Relaxed crystal structures

AlSbO3 (Pcca), relaxed in HSE06:
{"group": "Pcca", "cell": {"a": 5.269, "b": 4.932, "c": 9.848}, "sites": [["Sb", "4d", 0.25, 0, 0.101], ["Al", "4e", 0.25, 0.5, 0.354], ["O", "4c", 0, 0.3948, 0.25], ["O", "8f", 0.1039, 0.2315, 0.9521]]}

BiInO3 (Pcca), relaxed in HSE06:
{"group": "Pcca", "cell": {"a": 5.548, "b": 5.435, "c": 10.508}, "sites": [["Bi", "4d", 0.25, 0, 0.1052], ["In", "4e", 0.25, 0.5, 0.3678], ["O", "4c", 0, 0.3344, 0.25], ["O", "8f", 0.0688, 0.2254, 0.9633]]}

GaSbO3 (Pcca), relaxed in HSE06:
{"group": "Pcca", "cell": {"a": 5.351, "b": 5.031, "c": 10.018}, "sites": [["Sb", "4d", 0.25, 0, 0.0997], ["Ga", "4e", 0.25, 0.5, 0.3563], ["O", "4c", 0, 0.3717, 0.25], ["O", "8f", 0.0944, 0.2268, 0.9551]]}

GaSbO3 (P21/c), relaxed in HSE06:
{"group": "P2_1/c", "cell": {"a": 5.015, "b": 5.284, "c": 10.085, "beta": 92.07}, "sites": [["Sb", "4e", 0.0274, 0.2573, 0.1036], ["Ga", "4e", 0.5043, 0.2808, 0.3581], ["O", "4e", 0.3835, 0.084, 0.2161], ["O", "4e", 0.2189, 0.1011, 0.9552], ["O", "4e", 0.7676, 0.4069, 0.9471]]}

AlSbO3 (P21/c), relaxed in HSE06:
{"group": "P2_1/c", "cell": {"a": 4.937, "b": 5.218, "c": 9.859, "beta": 91.67}, "sites": [["Sb", "4e", 0.022, 0.2571, 0.1035], ["Al", "4e", 0.5056, 0.2789, 0.3552], ["O", "4e", 0.3959, 0.0641, 0.2267], ["O", "4e", 0.2298, 0.1069, 0.9541], ["O", "4e", 0.7671, 0.3959, 0.9455]]}
